Relaxed structures from a DFT study of OH adsorbed on Ni/Si-terminated NiSi(111) precovered with 10.4 O per nm²

They can include metastable forms and reference structures, such as a clean host or a free molecule. Learned potentials proposed many of the starting structures, and made any amorphous part.

A slab (HNi42O13Si48), relaxed in rev-vdW-DF2 with the first 51 atoms held:
104
Lattice="12.2077 0 0 -3.6401 9.4845 0 0 0 25" pbc="T T F"
Si 10.925 0.632 6
Si 5.643 3.794 6
Si 0.36 6.955 6
Ni 10.224 2.833 6.214
Ni 4.942 5.995 6.214
Ni -0.341 9.156 6.214
Si 5.426 0.475 6.349
Si 0.144 3.637 6.349
Si 7.069 6.798 6.349
Si 1.746 1.488 6.425
Si 8.671 4.65 6.425
Si 3.389 7.811 6.425
Ni 3.874 2.291 6.56
Ni -1.409 5.453 6.56
Ni 5.516 8.614 6.56
Si 8.455 1.331 6.774
Si 3.172 4.492 6.774
Si -2.11 7.654 6.774
Ni 6.365 2.25 7.511
Ni 1.083 5.412 7.511
Ni 8.008 8.573 7.511
Ni -0.119 1.743 7.78
Ni 6.806 4.905 7.78
Ni 1.523 8.066 7.78
Si 9.998 2.662 8.517
Si 4.716 5.824 8.517
Si -0.567 8.985 8.517
Ni 2.372 1.702 8.731
Ni 9.297 4.863 8.731
Ni 4.015 8.025 8.731
Si 6.102 0.357 8.942
Si 4.499 2.505 8.866
Si 0.82 3.518 8.942
Si -0.783 5.667 8.866
Si 7.745 6.68 8.942
Si 6.142 8.828 8.866
Ni 8.229 1.16 9.077
Ni 2.947 4.321 9.077
Ni -2.336 7.483 9.077
Si 0.603 0.2 9.291
Si 7.528 3.361 9.291
Si 2.246 6.522 9.291
Ni 10.721 1.119 10.028
Ni 5.438 4.28 10.028
Ni 0.156 7.441 10.028
Ni 4.236 0.612 10.296
Ni -1.046 3.773 10.296
Ni 5.879 6.934 10.296
Si 2.147 1.531 11.033
Si 9.072 4.692 11.033
Si 3.789 7.854 11.033
Ni 8.412 6.872 11.149
Ni 6.728 0.546 11.222
Ni 1.438 3.726 11.243
Si 5.249 2.274 11.416
Si 3.553 4.571 11.361
Si 8.838 1.419 11.492
Si -0.049 5.512 11.467
Si 6.898 8.561 11.472
Ni -3.206 9.426 11.467
Ni 7.373 3.193 11.569
Ni 2.039 6.327 11.554
Si -1.706 7.651 11.571
Si -0.249 2.276 11.828
Si 1.228 8.699 11.847
Si 6.723 5.69 12.128
Ni 2.862 0.029 12.492
Ni 3.378 2.563 12.737
Ni 5.364 4.05 12.738
Ni -1.849 5.641 12.739
Ni 4.324 6.313 12.727
Ni 4.942 8.889 12.673
Ni 10.61 0.837 12.777
Ni 9.752 3.203 12.773
Ni 0.12 7.189 13.139
Ni 2.711 8.283 13.338
Ni 6.212 1.713 13.614
Si 1.372 3.11 13.584
Ni 0.879 0.946 13.802
Si 7.698 3.368 13.828
Si 2.086 6.175 13.913
Si 3.673 4.371 14.2
Si 7.574 6.16 14.353
Si 5.064 7.535 14.466
O 0.511 4.11 14.563
O 8.946 7.023 14.564
Si 2.848 0.222 14.699
Si 7.712 0.377 14.684
O 11.43 0.764 14.698
Si -1.146 4.377 14.708
Si 10.195 1.854 14.835
Si -1.608 6.993 14.782
O 7.708 4.607 14.953
O 6.406 6.957 15.213
O 8.841 1.244 15.545
Si 5.062 2.23 15.523
O 3.874 1.071 15.636
O 4.304 3.74 15.605
O -1.228 8.383 15.593
O 4.129 8.387 15.564
O 10.608 3.151 15.732
O -1.272 5.694 15.723
O 5.907 2.036 16.913
H 6.579 2.697 17.147

A slab (HNi42O13Si48), relaxed in rev-vdW-DF2 with the first 51 atoms held:
104
Lattice="12.2077 0 0 -3.6401 9.4845 0 0 0 25" pbc="T T F"
Si 10.925 0.632 6
Si 5.643 3.794 6
Si 0.36 6.955 6
Ni 10.224 2.833 6.214
Ni 4.942 5.995 6.214
Ni -0.341 9.156 6.214
Si 5.426 0.475 6.349
Si 0.144 3.637 6.349
Si 7.069 6.798 6.349
Si 1.746 1.488 6.425
Si 8.671 4.65 6.425
Si 3.389 7.811 6.425
Ni 3.874 2.291 6.56
Ni -1.409 5.453 6.56
Ni 5.516 8.614 6.56
Si 8.455 1.331 6.774
Si 3.172 4.492 6.774
Si -2.11 7.654 6.774
Ni 6.365 2.25 7.511
Ni 1.083 5.412 7.511
Ni 8.008 8.573 7.511
Ni -0.119 1.743 7.78
Ni 6.806 4.905 7.78
Ni 1.523 8.066 7.78
Si 9.998 2.662 8.517
Si 4.716 5.824 8.517
Si -0.567 8.985 8.517
Ni 2.372 1.702 8.731
Ni 9.297 4.863 8.731
Ni 4.015 8.025 8.731
Si 6.102 0.357 8.942
Si 4.499 2.505 8.866
Si 0.82 3.518 8.942
Si -0.783 5.667 8.866
Si 7.745 6.68 8.942
Si 6.142 8.828 8.866
Ni 8.229 1.16 9.077
Ni 2.947 4.321 9.077
Ni -2.336 7.483 9.077
Si 0.603 0.2 9.291
Si 7.528 3.361 9.291
Si 2.246 6.522 9.291
Ni 10.721 1.119 10.028
Ni 5.438 4.28 10.028
Ni 0.156 7.441 10.028
Ni 4.236 0.612 10.296
Ni -1.046 3.773 10.296
Ni 5.879 6.934 10.296
Si 2.147 1.531 11.033
Si 9.072 4.692 11.033
Si 3.789 7.854 11.033
Ni 6.709 0.582 11.235
Ni 1.426 3.708 11.238
Ni 8.43 6.874 11.155
Si 5.162 2.316 11.44
Si 3.521 4.537 11.382
Si 6.96 8.578 11.411
Si 8.827 1.488 11.453
Si -0.031 5.48 11.508
Ni -3.166 9.427 11.483
Ni 7.307 3.229 11.583
Ni 2.037 6.335 11.573
Si -1.68 7.678 11.596
Si -0.247 2.254 11.781
Si 1.389 8.641 11.868
Si 6.73 5.673 12.122
Ni 4.442 6.32 12.439
Ni 2.983 0.071 12.546
Ni 5.008 8.917 12.517
Ni -1.88 5.623 12.714
Ni 10.615 0.863 12.751
Ni 3.297 2.669 12.787
Ni 9.65 3.208 12.819
Ni 5.309 4.085 12.86
Ni 0.074 7.16 13.082
Ni 6.033 1.782 13.584
Si 1.269 2.891 13.643
Ni 0.834 0.719 13.887
Si 7.59 3.386 13.866
Si 2.51 6.701 13.881
Ni 1.688 8.881 14.083
Si 4.938 7.524 14.219
Si 7.521 0.259 14.348
Si 7.447 6.173 14.383
Si 3.686 4.107 14.472
O 0.355 3.876 14.566
O 11.312 0.587 14.702
Si -1.291 4.147 14.704
O 8.822 7.006 14.66
Si -1.734 6.81 14.783
Si -0.775 9.476 14.774
Si 10.031 1.616 14.855
O 2.707 5.37 14.903
O 7.571 4.627 14.991
O 6.217 7.008 15.136
O 8.624 0.955 15.447
Si 5.076 1.939 15.647
O -1.264 8.149 15.629
O 10.398 2.933 15.742
O -1.423 5.481 15.69
O 3.853 0.807 15.807
O 4.294 3.415 15.828
H 6.978 1.855 16.89
O 6.022 1.698 16.956

A slab (HNi42O13Si48), relaxed in rev-vdW-DF2 with the first 51 atoms held:
104
Lattice="12.2077 0 0 -3.6401 9.4845 0 0 0 25" pbc="T T F"
Si 10.925 0.632 6
Si 5.643 3.794 6
Si 0.36 6.955 6
Ni 10.224 2.833 6.214
Ni 4.942 5.995 6.214
Ni -0.341 9.156 6.214
Si 5.426 0.475 6.349
Si 0.144 3.637 6.349
Si 7.069 6.798 6.349
Si 1.746 1.488 6.425
Si 8.671 4.65 6.425
Si 3.389 7.811 6.425
Ni 3.874 2.291 6.56
Ni -1.409 5.453 6.56
Ni 5.516 8.614 6.56
Si 8.455 1.331 6.774
Si 3.172 4.492 6.774
Si -2.11 7.654 6.774
Ni 6.365 2.25 7.511
Ni 1.083 5.412 7.511
Ni 8.008 8.573 7.511
Ni -0.119 1.743 7.78
Ni 6.806 4.905 7.78
Ni 1.523 8.066 7.78
Si 9.998 2.662 8.517
Si 4.716 5.824 8.517
Si -0.567 8.985 8.517
Ni 2.372 1.702 8.731
Ni 9.297 4.863 8.731
Ni 4.015 8.025 8.731
Si 6.102 0.357 8.942
Si 4.499 2.505 8.866
Si 0.82 3.518 8.942
Si -0.783 5.667 8.866
Si 7.745 6.68 8.942
Si 6.142 8.828 8.866
Ni 8.229 1.16 9.077
Ni 2.947 4.321 9.077
Ni -2.336 7.483 9.077
Si 0.603 0.2 9.291
Si 7.528 3.361 9.291
Si 2.246 6.522 9.291
Ni 10.721 1.119 10.028
Ni 5.438 4.28 10.028
Ni 0.156 7.441 10.028
Ni 4.236 0.612 10.296
Ni -1.046 3.773 10.296
Ni 5.879 6.934 10.296
Si 2.147 1.531 11.033
Si 9.072 4.692 11.033
Si 3.789 7.854 11.033
Ni 6.714 0.587 11.211
Ni 1.436 3.694 11.237
Si 3.576 4.524 11.421
Si 8.835 1.442 11.509
Ni 7.327 3.159 11.55
Si -0.038 5.465 11.479
Ni 2.055 6.266 11.522
Ni 8.353 6.859 11.486
Si 6.844 8.582 11.512
Ni -3.216 9.448 11.513
Si 5.181 2.232 11.602
Si -1.705 7.723 11.598
Si 1.414 8.595 11.702
Si -0.295 2.264 11.823
Si 6.597 5.452 11.795
Ni 3.044 0.121 12.526
Ni 4.416 6.341 12.575
Ni 9.758 3.219 12.712
Ni 4.788 8.971 12.682
Ni 10.562 0.849 12.832
Ni -1.82 5.634 12.774
Ni 3.326 2.724 12.851
Ni 5.41 4.04 12.972
Ni 0.144 7.21 13.004
Si 1.316 2.969 13.596
Ni 6.445 1.855 13.714
Si 7.75 3.881 13.765
Si 2.367 6.798 13.767
Ni 1.86 9.07 13.81
Ni 0.977 0.807 13.917
Si 7.992 6.337 13.914
Si 5.281 7.51 14.295
Si 3.734 4.358 14.438
O 0.544 4.003 14.572
Si 3.161 0.251 14.737
Si -1.045 4.45 14.715
O 9.217 7.141 14.666
Si 7.819 0.269 14.786
O 11.502 0.846 14.757
O 6.743 7.008 14.795
Si -1.338 7.072 14.812
Si 10.213 1.881 14.86
O 2.737 5.612 14.899
O 4.458 8.249 15.547
O 8.905 1.218 15.59
Si 5.277 2.268 15.618
O 10.517 3.263 15.677
O -1.008 5.759 15.738
O -0.959 8.444 15.653
O 4.001 1.194 15.775
O 4.476 3.751 15.777
O 6.257 2.108 16.92
H 5.922 2.38 17.791

A slab (Ni42O12Si48), relaxed in rev-vdW-DF2 with the first 51 atoms held:
102
Lattice="12.2077 0 0 -3.6401 9.4845 0 0 0 25" pbc="T T F"
Si 10.925 0.632 6
Si 5.643 3.794 6
Si 0.36 6.955 6
Ni 10.224 2.833 6.214
Ni 4.942 5.995 6.214
Ni -0.341 9.156 6.214
Si 5.426 0.475 6.349
Si 0.144 3.637 6.349
Si 7.069 6.798 6.349
Si 1.746 1.488 6.425
Si 8.671 4.65 6.425
Si 3.389 7.811 6.425
Ni 3.874 2.291 6.56
Ni -1.409 5.453 6.56
Ni 5.516 8.614 6.56
Si 8.455 1.331 6.774
Si 3.172 4.492 6.774
Si -2.11 7.654 6.774
Ni 6.365 2.25 7.511
Ni 1.083 5.412 7.511
Ni 8.008 8.573 7.511
Ni -0.119 1.743 7.78
Ni 6.806 4.905 7.78
Ni 1.523 8.066 7.78
Si 9.998 2.662 8.517
Si 4.716 5.824 8.517
Si -0.567 8.985 8.517
Ni 2.372 1.702 8.731
Ni 9.297 4.863 8.731
Ni 4.015 8.025 8.731
Si 6.102 0.357 8.942
Si 4.499 2.505 8.866
Si 0.82 3.518 8.942
Si -0.783 5.667 8.866
Si 7.745 6.68 8.942
Si 6.142 8.828 8.866
Ni 8.229 1.16 9.077
Ni 2.947 4.321 9.077
Ni -2.336 7.483 9.077
Si 0.603 0.2 9.291
Si 7.528 3.361 9.291
Si 2.246 6.522 9.291
Ni 10.721 1.119 10.028
Ni 5.438 4.28 10.028
Ni 0.156 7.441 10.028
Ni 4.236 0.612 10.296
Ni -1.046 3.773 10.296
Ni 5.879 6.934 10.296
Si 2.147 1.531 11.033
Si 9.072 4.692 11.033
Si 3.789 7.854 11.033
Ni 8.414 6.877 11.142
Ni 6.722 0.545 11.211
Ni 1.446 3.723 11.226
Si 5.245 2.296 11.377
Si 3.549 4.581 11.354
Si 8.838 1.414 11.492
Si -0.045 5.513 11.466
Si 6.893 8.558 11.47
Ni -3.216 9.427 11.46
Ni 7.384 3.184 11.584
Ni 2.035 6.334 11.567
Si -1.708 7.665 11.568
Si -0.256 2.268 11.835
Si 1.208 8.72 11.868
Si 6.747 5.691 12.131
Ni 2.836 0.054 12.529
Ni 5.378 4.059 12.728
Ni -1.85 5.64 12.726
Ni 4.365 6.316 12.696
Ni 4.936 8.885 12.676
Ni 10.594 0.824 12.788
Ni 3.399 2.61 12.813
Ni 9.771 3.202 12.794
Ni 0.071 7.213 13.152
Ni 2.701 8.245 13.325
Ni 6.273 1.657 13.551
Si 1.345 3.009 13.56
Ni 0.797 0.852 13.809
Si 7.73 3.338 13.85
Si 1.949 6.17 13.926
Si 3.655 4.539 14.171
Si 7.575 6.133 14.362
O 0.534 4.074 14.53
Si 5.068 7.507 14.458
O 8.963 6.969 14.569
Si 7.72 0.339 14.682
O 11.376 0.639 14.721
Si -1.139 4.284 14.696
Si 2.691 0.119 14.766
Si 4.582 2.247 14.835
Si -1.597 6.91 14.816
Si 10.188 1.773 14.871
O 7.7 4.582 14.957
O 6.413 6.948 15.214
O 4.269 3.747 15.543
O 4.098 8.338 15.547
O 3.716 1.082 15.64
O 8.824 1.196 15.585
O 10.67 3.056 15.744
O -1.279 5.588 15.723
O -1.233 8.269 15.69
